Relaxed structures from a DFT study of Mg on Ga's site at the threading screw (c-type) dislocation in GaN (P63mc)

They can include metastable forms and reference structures, such as a clean host or a free molecule. Learned potentials proposed many of the starting structures, and made any amorphous part.

The defect in the dipole's cell (Ga335MgN336, charge -1), relaxed in r2SCAN:
672
Lattice="17.5781 -19.2567 2.5678 20.6375 19.2567 -2.5087 0 0 10.3674" pbc="T T T"
N 15.379 13.3 -1.393
N 16.965 10.535 -1.337
N 23.311 10.562 -1.302
N 24.894 13.329 -1.292
N 20.137 10.552 -1.241
N 18.545 13.312 -1.19
N 21.721 13.324 -1.161
N 20.115 16.084 -0.951
N 23.291 16.093 -0.992
Ga 13.748 8.701 -0.915
Ga 26.521 8.724 -0.888
Ga 15.345 11.455 -0.8
Ga 15.342 5.951 -0.655
Ga 24.928 5.979 -0.674
Ga 16.94 8.704 -0.681
Ga 23.33 8.724 -0.665
Ga 24.925 11.474 -0.732
Ga 20.134 8.717 -0.595
Ga 18.535 11.46 -0.618
Ga 21.731 11.469 -0.596
Ga 16.932 14.21 -0.576
Ga 18.539 5.964 -0.504
Ga 21.732 5.978 -0.506
Ga 20.125 14.213 -0.462
Ga 23.32 14.221 -0.51
N 4.248 3.241 -0.253
Ga 16.95 3.214 -0.321
Ga 20.138 3.226 -0.269
Ga 23.314 3.244 -0.331
Ga 18.513 16.959 -0.247
Ga 21.701 16.965 -0.229
Ga 12.196 0.461 0.023
Ga 15.383 0.467 -0.003
Ga 18.567 0.471 0.011
Ga 21.737 0.484 0.023
Ga 24.878 0.517 0.001
N 32.778 3.21 -0.017
N 7.494 3.23 0.059
N 9.262 0.387 0.235
Ga 2.629 2.288 0.227
Ga 17.008 -2.284 0.327
Ga 23.385 -2.261 0.389
Ga 5.826 2.286 0.352
Ga 34.436 2.265 0.363
N 28.247 -3.171 0.486
Ga 13.825 -2.284 0.484
N 9.05 5.95 0.503
N 31.213 5.961 0.473
Ga 26.562 -2.23 0.62
Ga 31.201 2.285 0.683
N 29.502 3.188 0.713
N 10.618 8.704 0.697
N 29.652 8.731 0.732
Ga 24.981 -5.013 0.788
N 8.947 -3.147 0.777
N 10.736 3.214 0.809
Ga 32.854 5.018 0.831
N 7.429 -5.926 0.919
Ga 12.243 -5.025 0.909
Ga 10.633 -2.246 0.939
Ga 9.048 2.384 0.873
Ga 7.392 5.032 0.872
N 28.049 5.969 0.927
N 12.219 5.945 0.974
N 13.79 8.697 1.041
Ga 10.648 -7.774 1.14
Ga 26.568 -7.779 1.082
N 31.377 -3.166 1.142
N 26.479 8.734 1.068
Ga 28.151 -4.994 1.188
Ga 8.984 7.78 1.151
N 15.39 11.439 1.153
N 24.897 11.497 1.224
N 5.812 -3.165 1.315
Ga 29.683 4.994 1.308
N 15.368 5.921 1.303
N 24.894 5.957 1.282
N 16.962 8.687 1.273
N 23.31 8.722 1.29
N 18.552 11.463 1.335
Ga 29.738 -7.786 1.446
Ga 9.062 -4.988 1.363
N 13.797 3.137 1.442
N 26.473 3.17 1.357
Ga 10.58 5.024 1.392
N 21.724 5.949 1.449
N 20.135 8.707 1.359
N 21.724 11.48 1.357
N 16.977 14.222 1.378
N 23.308 14.252 1.444
Ga 7.476 -7.775 1.497
N 34.519 -3.172 1.513
Ga 29.733 -2.19 1.527
N 18.547 5.933 1.451
Ga 12.161 7.788 1.539
Ga 28.11 7.794 1.54
N 20.138 14.236 1.492
N 16.967 3.166 1.636
N 23.319 3.185 1.626
Ga 13.754 10.538 1.647
Ga 31.325 -5.03 1.681
N 7.161 -0.373 1.663
N 28.234 0.359 1.721
N 20.146 3.18 1.687
Ga 26.521 10.562 1.716
N 18.549 16.993 1.706
N 21.714 17.002 1.726
Ga 5.875 -5.034 1.784
N 1.022 -0.409 1.848
N 4.163 -0.391 1.804
Ga 28.13 2.306 1.847
Ga 26.525 5.049 1.813
Ga 15.345 7.783 1.842
Ga 24.929 7.807 1.849
Ga 15.368 13.257 1.838
Ga 7.395 -2.255 1.889
N 32.875 -0.375 1.855
N 36.065 -0.411 1.912
Ga 13.749 5.028 1.871
Ga 16.949 10.527 1.893
Ga 23.333 10.558 1.927
Ga 24.927 13.316 1.936
N 12.249 0.29 1.979
N 15.411 0.395 1.953
N 18.586 0.418 1.967
N 21.771 0.426 1.981
N 24.971 0.414 1.967
Ga 18.543 7.791 2
Ga 21.737 7.804 2.005
Ga 20.139 10.546 1.989
Ga 18.542 13.286 2.039
Ga 32.9 -2.29 2.141
N 29.53 -0.276 2.053
Ga 12.228 2.218 2.058
Ga 16.948 5.042 2.102
Ga 23.336 5.059 2.09
Ga 21.732 13.301 2.068
N 18.609 -16.023 2.245
Ga 4.247 -2.281 2.186
N 2.62 2.351 2.183
Ga 20.144 5.051 2.169
Ga 23.32 16.056 2.234
N 15.39 -16.03 2.294
N 17.016 -2.337 2.282
N 20.208 -2.326 2.268
N 23.412 -2.322 2.349
Ga 8.804 0.342 2.309
Ga 15.379 2.288 2.322
Ga 24.938 2.317 2.291
N 34.451 2.346 2.321
N 5.804 2.379 2.301
Ga 20.126 16.042 2.276
N 13.836 -2.362 2.436
Ga 18.561 2.3 2.404
Ga 21.749 2.31 2.405
N 17 -13.29 2.496
N 20.212 -13.284 2.507
N 18.613 -5.071 2.488
N 21.812 -5.062 2.538
N 13.785 -13.293 2.643
N 18.608 -10.548 2.604
N 17.01 -7.813 2.63
N 20.213 -7.806 2.618
N 15.418 -5.08 2.586
N 26.647 -2.339 2.601
Ga 2.598 0.462 2.585
Ga 5.715 0.473 2.583
N 23.424 -13.289 2.691
N 15.402 -10.554 2.68
N 21.815 -10.545 2.684
N 25.01 -5.049 2.744
Ga 17.005 -0.453 2.705
Ga 20.184 -0.444 2.709
Ga 23.375 -0.428 2.739
Ga 34.476 0.446 2.673
Ga 31.364 0.547 2.68
Ga 37.651 0.453 2.658
N 31.251 2.426 2.652
Ga 17.007 -16.973 2.792
N 13.812 -7.816 2.795
N 23.413 -7.799 2.758
Ga 13.845 -0.46 2.756
Ga 26.587 -0.419 2.755
N 8.963 2.269 2.829
N 7.421 5.06 2.826
N 32.847 5.089 2.787
N 12.197 -10.539 2.908
N 25.015 -10.55 2.918
N 12.232 -5.091 2.861
N 10.679 -2.422 2.899
N 26.602 -7.798 3.039
Ga 18.617 -3.201 2.982
Ga 21.806 -3.187 3.02
Ga 4.201 3.212 2.973
Ga 15.409 -14.229 3.115
Ga 18.603 -14.222 3.054
Ga 21.791 -14.22 3.145
N 10.608 -7.772 3.097
N 28.202 -5.063 3.146
Ga 15.444 -3.211 3.07
Ga 10.715 -0.536 3.108
N 9.03 7.767 3.109
Ga 17.013 -11.473 3.233
Ga 20.2 -11.465 3.238
Ga 17.028 -5.962 3.205
Ga 20.21 -5.95 3.185
Ga 25.006 -3.161 3.195
Ga 32.888 3.21 3.209
Ga 15.428 -8.723 3.34
Ga 18.613 -8.713 3.256
Ga 21.797 -8.705 3.324
Ga 23.393 -5.939 3.314
N 9.009 -4.992 3.324
Ga 7.376 3.179 3.271
N 29.624 5.045 3.28
Ga 13.822 -11.476 3.381
Ga 23.383 -11.466 3.402
N 29.784 -7.799 3.403
Ga 13.852 -5.977 3.384
Ga 12.301 -3.243 3.366
N 10.625 4.971 3.354
Ga 24.975 -8.709 3.54
N 7.431 -7.755 3.455
N 29.932 -2.484 3.472
N 12.202 7.752 3.497
N 28.063 7.799 3.499
Ga 12.236 -8.711 3.569
Ga 26.559 -5.947 3.608
N 31.416 -5.09 3.629
N 13.789 10.527 3.603
Ga 10.641 -11.48 3.676
Ga 10.654 -5.938 3.726
N 5.844 -4.981 3.742
Ga 28.193 -3.228 3.707
Ga 8.978 5.926 3.728
Ga 31.282 5.943 3.694
N 26.485 10.565 3.671
N 7.429 -2.173 3.848
N 27.95 2.248 3.808
N 13.794 4.986 3.829
N 26.456 5.041 3.771
N 15.375 7.763 3.798
N 24.893 7.802 3.804
N 16.966 10.533 3.846
N 15.38 13.296 3.79
Ga 9.061 -8.702 3.899
Ga 28.149 -8.711 3.87
Ga 29.615 3.224 3.894
Ga 10.571 8.701 3.925
N 20.139 10.551 3.942
N 23.312 10.562 3.882
N 24.895 13.328 3.892
Ga 29.747 -5.965 4.033
Ga 9.078 -3.169 3.981
N 12.24 2.177 4.002
Ga 10.564 3.138 4.002
N 23.301 5.04 4.044
N 18.551 7.779 3.953
N 21.723 7.795 3.958
Ga 29.699 8.714 3.961
N 18.548 13.308 3.993
N 21.722 13.322 4.022
Ga 7.476 -5.935 4.146
N 32.991 -2.272 4.088
N 4.255 -2.233 4.142
Ga 29.725 -0.7 4.12
N 16.964 5.012 4.056
N 20.136 5.027 4.122
N 24.867 2.282 4.243
Ga 12.152 5.933 4.201
Ga 28.102 5.971 4.16
N 20.118 16.081 4.232
N 23.292 16.092 4.191
N 15.38 2.247 4.276
Ga 13.748 8.7 4.269
Ga 26.521 8.725 4.297
Ga 31.391 -3.303 4.39
N 18.555 2.265 4.358
N 21.723 2.276 4.359
Ga 15.345 11.452 4.384
Ga 5.895 -3.178 4.54
N 2.646 0.501 4.538
N 5.849 0.535 4.516
Ga 15.342 5.95 4.529
Ga 24.924 5.983 4.512
Ga 16.94 8.702 4.503
Ga 23.33 8.724 4.519
Ga 24.925 11.474 4.452
N 31.314 0.401 4.629
N 34.499 0.484 4.626
N 37.675 0.492 4.612
Ga 26.506 3.252 4.578
Ga 20.135 8.716 4.589
Ga 18.536 11.457 4.566
Ga 21.731 11.468 4.587
Ga 16.935 14.204 4.608
N 17.009 -16.917 4.749
Ga 34.523 -3.231 4.738
N 13.776 -0.509 4.712
N 16.976 -0.49 4.66
N 20.157 -0.482 4.664
N 23.314 -0.478 4.692
N 26.403 -0.477 4.717
Ga 13.741 3.2 4.664
Ga 18.54 5.963 4.68
Ga 21.733 5.977 4.678
Ga 20.127 14.211 4.722
Ga 23.321 14.22 4.673
N 18.601 -3.226 4.937
Ga 7.505 -0.405 4.902
Ga 28.013 0.523 4.926
N 4.251 3.241 4.93
Ga 16.951 3.213 4.863
Ga 20.142 3.225 4.915
Ga 23.325 3.243 4.851
Ga 18.515 16.955 4.936
N 18.605 -14.174 5.008
N 15.393 -3.232 5.026
N 21.807 -3.221 4.977
Ga 4.256 -0.45 5.037
Ga 21.702 16.964 4.955
N 15.405 -14.178 5.07
N 21.801 -14.166 5.098
N 20.214 -5.962 5.139
Ga 1.055 -0.461 5.077
Ga 32.897 -0.508 5.068
Ga 36.084 -0.473 5.137
N 10.464 -0.406 5.089
N 17.007 -11.441 5.186
N 20.21 -11.437 5.191
N 18.611 -8.702 5.21
N 17.007 -5.966 5.159
N 25.021 -3.213 5.156
Ga 12.197 0.461 5.207
Ga 15.384 0.467 5.18
Ga 18.568 0.471 5.195
Ga 21.74 0.484 5.207
Ga 24.884 0.519 5.186
N 7.495 3.23 5.242
N 32.836 3.225 5.154
N 13.805 -11.439 5.336
N 15.406 -8.704 5.294
N 21.816 -8.702 5.278
N 13.797 -5.963 5.341
N 23.422 -5.961 5.271
N 12.167 -3.206 5.329
N 23.411 -11.448 5.357
N 9.262 0.388 5.419
Ga 2.633 2.288 5.411
Ga 15.416 -16.059 5.517
Ga 18.6 -16.05 5.472
N 12.199 -8.7 5.525
N 25.016 -8.716 5.496
Ga 17.008 -2.284 5.511
Ga 20.197 -2.277 5.495
Ga 5.827 2.286 5.535
N 10.605 -11.459 5.633
N 26.62 -5.957 5.567
Ga 23.387 -2.259 5.574
Ga 34.464 2.265 5.553
N 31.23 5.967 5.65
Ga 17.008 -13.303 5.725
Ga 20.192 -13.295 5.736
N 10.59 -5.935 5.686
Ga 18.612 -5.034 5.717
N 28.248 -3.173 5.667
Ga 13.825 -2.285 5.668
N 9.051 5.951 5.687
Ga 18.606 -10.544 5.834
N 28.197 -8.728 5.828
Ga 20.205 -7.786 5.848
Ga 15.426 -5.039 5.816
Ga 21.8 -5.025 5.767
Ga 26.569 -2.224 5.806
Ga 31.277 2.24 5.794
N 29.582 3.209 5.837
Ga 13.826 -13.301 5.87
Ga 23.376 -13.301 5.917
Ga 15.421 -10.548 5.91
Ga 21.793 -10.541 5.913
N 9.018 -8.699 5.856
Ga 17.018 -7.792 5.86
N 10.618 8.704 5.881
N 29.653 8.728 5.918
Ga 13.831 -7.794 6.024
Ga 23.391 -7.782 5.986
N 29.791 -5.955 5.99
Ga 24.983 -5.01 5.971
N 8.947 -3.147 5.961
N 10.737 3.214 5.993
Ga 32.866 5.015 6.023
Ga 24.978 -10.551 6.145
Ga 12.234 -10.548 6.133
N 7.429 -5.926 6.103
Ga 12.242 -5.026 6.092
Ga 10.633 -2.246 6.123
Ga 9.049 2.384 6.057
Ga 7.392 5.032 6.056
N 28.05 5.967 6.106
N 12.219 5.945 6.158
N 13.79 8.697 6.225
Ga 10.648 -7.774 6.324
Ga 26.567 -7.779 6.266
N 31.383 -3.175 6.323
Ga 8.984 7.78 6.335
N 26.481 8.733 6.252
N 15.39 11.439 6.337
Ga 28.15 -4.995 6.372
N 24.897 11.497 6.407
Ga 9.062 -4.988 6.546
N 5.813 -3.165 6.499
N 26.491 3.172 6.531
Ga 29.705 5.021 6.517
N 15.369 5.92 6.486
N 24.899 5.954 6.467
N 16.962 8.686 6.457
N 20.136 8.706 6.543
N 23.311 8.721 6.473
N 18.552 11.463 6.519
N 21.724 11.48 6.541
Ga 29.738 -7.787 6.63
N 13.798 3.137 6.626
Ga 10.581 5.024 6.576
N 18.549 5.933 6.635
N 21.726 5.947 6.633
N 16.977 14.223 6.562
N 23.308 14.253 6.628
Ga 7.476 -7.775 6.681
N 34.526 -3.182 6.695
Ga 29.737 -2.207 6.713
Ga 12.161 7.788 6.722
Ga 28.111 7.793 6.733
N 20.137 14.236 6.675
N 7.162 -0.373 6.847
N 16.969 3.166 6.82
N 23.33 3.182 6.808
Ga 13.754 10.538 6.831
Ga 31.327 -5.036 6.865
N 28.253 0.347 6.893
N 20.15 3.179 6.87
Ga 26.521 10.561 6.9
N 18.546 16.994 6.89
N 21.712 17.002 6.91
Ga 5.875 -5.034 6.968
N 1.025 -0.411 7.032
N 4.164 -0.391 6.987
N 32.897 -0.407 7.032
Ga 26.532 5.05 7.008
Ga 15.345 7.783 7.026
Ga 24.931 7.806 7.034
Ga 15.368 13.257 7.022
Ga 7.396 -2.255 7.073
N 36.073 -0.416 7.095
N 15.412 0.395 7.136
Ga 28.115 2.283 7.074
Ga 13.749 5.028 7.055
Ga 16.949 10.527 7.077
Ga 23.333 10.557 7.111
Ga 24.927 13.316 7.12
N 29.537 -0.299 7.228
N 12.25 0.29 7.162
N 18.587 0.418 7.151
N 21.774 0.425 7.164
N 24.978 0.413 7.15
Ga 12.229 2.219 7.241
Ga 18.543 7.79 7.184
Ga 21.738 7.803 7.188
Ga 20.139 10.546 7.173
Ga 18.541 13.287 7.223
Ga 32.908 -2.307 7.327
Ga 16.948 5.042 7.286
Ga 23.339 5.058 7.275
Ga 21.732 13.301 7.252
N 18.615 -16.022 7.427
Ga 4.247 -2.281 7.37
N 2.624 2.351 7.367
Ga 20.145 5.051 7.353
Ga 23.319 16.057 7.418
N 15.408 -16.027 7.473
N 17.016 -2.336 7.466
N 20.209 -2.325 7.451
N 23.413 -2.321 7.533
Ga 8.804 0.342 7.493
Ga 15.38 2.288 7.506
Ga 24.947 2.315 7.487
N 34.475 2.336 7.509
N 5.806 2.379 7.485
Ga 20.124 16.043 7.46
N 13.836 -2.361 7.62
Ga 18.563 2.3 7.587
Ga 21.754 2.31 7.589
N 17.004 -13.288 7.679
N 20.214 -13.283 7.691
N 18.614 -5.07 7.671
N 21.812 -5.061 7.721
N 31.322 2.361 7.713
N 13.793 -13.289 7.828
N 18.609 -10.548 7.788
N 17.011 -7.812 7.814
N 20.213 -7.805 7.802
N 15.419 -5.08 7.769
N 26.65 -2.335 7.784
Ga 2.599 0.461 7.769
Ga 5.716 0.473 7.767
Ga 31.38 0.517 7.842
Ga 37.653 0.452 7.842
N 23.425 -13.288 7.874
N 15.404 -10.551 7.864
N 21.816 -10.545 7.867
N 23.414 -7.799 7.941
N 25.011 -5.048 7.927
Ga 13.845 -0.46 7.939
Ga 17.006 -0.453 7.888
Ga 20.185 -0.443 7.893
Ga 23.378 -0.428 7.924
Ga 34.479 0.438 7.855
Ga 17.017 -16.973 7.976
N 13.812 -7.815 7.978
N 12.231 -5.091 8.045
Ga 26.593 -0.412 7.953
N 8.963 2.269 8.013
N 7.422 5.06 8.01
N 32.851 5.072 7.978
N 12.199 -10.537 8.089
N 25.016 -10.55 8.101
N 10.679 -2.422 8.083
Ga 18.606 -14.221 8.238
N 26.601 -7.798 8.222
Ga 18.618 -3.2 8.166
Ga 21.807 -3.186 8.204
Ga 4.202 3.212 8.157
Ga 15.415 -14.228 8.298
Ga 21.792 -14.22 8.328
N 10.608 -7.772 8.281
N 28.201 -5.063 8.33
Ga 15.444 -3.211 8.253
Ga 10.716 -0.536 8.292
N 9.031 7.767 8.293
Ga 17.014 -11.472 8.416
Ga 20.201 -11.465 8.421
Ga 18.614 -8.712 8.44
Ga 17.028 -5.961 8.389
Ga 20.21 -5.95 8.368
Ga 25.009 -3.16 8.378
Ga 32.878 3.178 8.372
N 29.635 5.085 8.44
Ga 15.429 -8.722 8.524
Ga 21.798 -8.705 8.507
Ga 23.394 -5.938 8.498
N 9.009 -4.992 8.508
Ga 12.301 -3.243 8.55
Ga 7.376 3.179 8.454
N 10.625 4.971 8.538
Ga 13.824 -11.474 8.565
Ga 23.384 -11.466 8.586
N 7.431 -7.755 8.639
N 29.784 -7.799 8.587
Ga 13.853 -5.976 8.568
Ga 24.975 -8.709 8.723
N 29.931 -2.493 8.655
N 12.203 7.753 8.681
N 28.058 7.803 8.687
Ga 12.237 -8.709 8.752
Ga 26.558 -5.947 8.792
N 31.417 -5.092 8.814
N 13.789 10.529 8.787
Ga 10.648 -11.476 8.864
Ga 10.653 -5.938 8.91
N 5.844 -4.981 8.926
Ga 28.192 -3.228 8.893
Ga 8.978 5.927 8.911
Ga 31.267 5.943 8.872
N 26.484 10.567 8.856
N 7.428 -2.173 9.032
N 27.872 2.178 8.996
Mg 29.693 3.151 9.032
N 13.793 4.986 9.013
N 26.459 5.036 8.96
N 15.374 7.764 8.981
N 24.892 7.802 8.988
Ga 9.061 -8.703 9.084
Ga 28.149 -8.711 9.054
N 18.55 7.78 9.137
N 21.721 7.796 9.141
Ga 10.572 8.702 9.108
Ga 29.699 8.712 9.141
Ga 29.747 -5.965 9.216
Ga 9.078 -3.169 9.165
N 12.24 2.177 9.186
Ga 10.564 3.138 9.186
N 16.963 5.012 9.24
N 23.299 5.041 9.228
Ga 7.476 -5.935 9.33
N 32.986 -2.271 9.277
N 4.254 -2.233 9.326
Ga 29.712 -0.702 9.298
N 20.135 5.028 9.306
Ga 28.129 5.952 9.328
N 24.844 2.281 9.434
Ga 12.152 5.933 9.385
N 15.379 2.247 9.459
N 18.552 2.265 9.541
N 21.714 2.275 9.541
Ga 31.388 -3.303 9.576
Ga 5.894 -3.178 9.723
N 2.643 0.501 9.722
N 5.848 0.535 9.7
N 16.975 -0.49 9.843
N 20.154 -0.483 9.847
N 31.287 0.404 9.804
N 34.486 0.482 9.811
N 37.669 0.492 9.797
Ga 13.741 3.2 9.848
Ga 26.508 3.234 9.762
N 17.017 -16.918 9.933
Ga 34.519 -3.227 9.923
N 13.775 -0.509 9.896
N 23.307 -0.481 9.876
N 26.387 -0.501 9.915
N 18.6 -3.226 10.121
Ga 7.504 -0.405 10.086
Ga 27.993 0.522 10.103
N 18.607 -14.174 10.192
N 15.393 -3.231 10.21
N 21.805 -3.222 10.161
Ga 32.873 -0.493 10.25
Ga 4.254 -0.45 10.221
N 15.409 -14.18 10.254
N 21.802 -14.166 10.282
N 17.007 -5.967 10.343
N 20.213 -5.963 10.323
N 25.015 -3.221 10.34
Ga 1.051 -0.46 10.26
Ga 36.075 -0.471 10.321
N 10.464 -0.406 10.273
N 17.008 -11.441 10.37
N 20.21 -11.437 10.375
N 18.611 -8.703 10.393
N 13.807 -11.443 10.52
N 23.411 -11.448 10.54
N 15.406 -8.705 10.478
N 21.816 -8.703 10.462
N 13.798 -5.961 10.524
N 23.42 -5.963 10.455
N 12.167 -3.206 10.513
Ga 15.424 -16.061 10.703
Ga 18.604 -16.05 10.656
N 12.202 -8.697 10.709
N 25.017 -8.717 10.68
Ga 20.196 -2.277 10.678
N 10.617 -11.448 10.819
N 26.62 -5.957 10.752
Ga 17.009 -13.303 10.908
Ga 20.193 -13.295 10.92
N 10.591 -5.935 10.87
Ga 18.612 -5.034 10.901
Ga 18.607 -10.544 11.018
N 9.019 -8.698 11.04
N 28.197 -8.727 11.012
Ga 17.018 -7.792 11.044
Ga 20.205 -7.786 11.031
Ga 15.427 -5.039 11
Ga 21.8 -5.026 10.95
Ga 13.824 -13.308 11.052
Ga 23.376 -13.301 11.1
Ga 15.422 -10.55 11.093
Ga 21.793 -10.541 11.096
Ga 13.833 -7.792 11.208
Ga 23.391 -7.783 11.17
N 29.791 -5.954 11.173
Ga 24.978 -10.551 11.329
Ga 12.238 -10.545 11.318
